Relaxed structures: WTe2 on PtSTe

In the stack, the two sheets are strained by up to about 3% to share a cell.

The stack (Pt12S12Te38W13), relaxed in r2SCAN+rVV10:
75
Lattice="12.8912 0 0 -6.4456 11.1641 0 0 0 24.1553" pbc="T T F"
S 2.147 -0.001 6.983
S 8.591 0 6.982
S -1.074 1.86 6.983
S 5.371 1.858 6.982
S 2.149 3.723 6.983
S 8.595 3.722 6.982
S -1.074 5.582 6.982
S 5.37 5.583 6.982
S -4.295 7.441 6.982
S 2.149 7.443 6.981
S -1.074 9.304 6.981
S 5.372 9.305 6.983
Pt 0 0 8.209
Pt 6.445 -0.001 8.206
Pt 3.222 1.86 8.206
Pt 9.668 1.86 8.206
Pt 0.001 3.722 8.207
Pt 6.445 3.72 8.202
Pt -3.221 5.582 8.205
Pt 3.222 5.583 8.205
Pt 0.001 7.443 8.206
Pt 6.446 7.444 8.204
Pt -3.222 9.302 8.206
Pt 3.222 9.305 8.206
Te 10.741 -0.001 9.677
Te 1.074 1.863 9.677
Te 7.515 1.857 9.672
Te 4.294 3.724 9.668
Te 10.743 3.719 9.675
Te 1.074 5.587 9.676
Te 7.522 5.579 9.666
Te -2.145 7.441 9.677
Te 4.299 7.447 9.671
Te -5.366 9.302 9.674
Te 1.073 9.303 9.679
Te -2.151 11.162 9.677
Te 2.296 0.741 13.567
Te 11.714 1.602 13.566
Te 8.247 2.463 13.573
Te 4.777 3.316 13.577
Te 1.302 4.175 13.568
Te -2.17 5.042 13.569
Te 7.249 5.898 13.579
Te 3.776 6.749 13.573
Te 0.308 7.612 13.564
Te -3.162 8.475 13.566
Te 6.255 9.33 13.57
Te 2.788 10.187 13.566
Te -0.677 11.047 13.566
W 0.31 0.171 15.354
W 9.732 1.028 15.355
W 6.263 1.885 15.358
W 2.789 2.745 15.356
W -0.682 3.605 15.355
W 8.74 4.466 15.358
W 5.267 5.322 15.36
W 1.795 6.18 15.356
W -1.674 7.042 15.355
W 7.747 7.901 15.357
W 4.275 8.757 15.356
W 0.806 9.616 15.355
W -2.663 10.476 15.355
Te 2.293 0.742 17.142
Te 11.714 1.601 17.142
Te 8.244 2.46 17.143
Te 4.772 3.318 17.144
Te 1.301 4.177 17.143
Te -2.169 5.037 17.143
Te 7.251 5.896 17.144
Te 3.78 6.754 17.143
Te 0.31 7.613 17.142
Te -3.161 8.472 17.142
Te 6.259 9.331 17.142
Te 2.789 10.189 17.142
Te -0.681 11.047 17.143
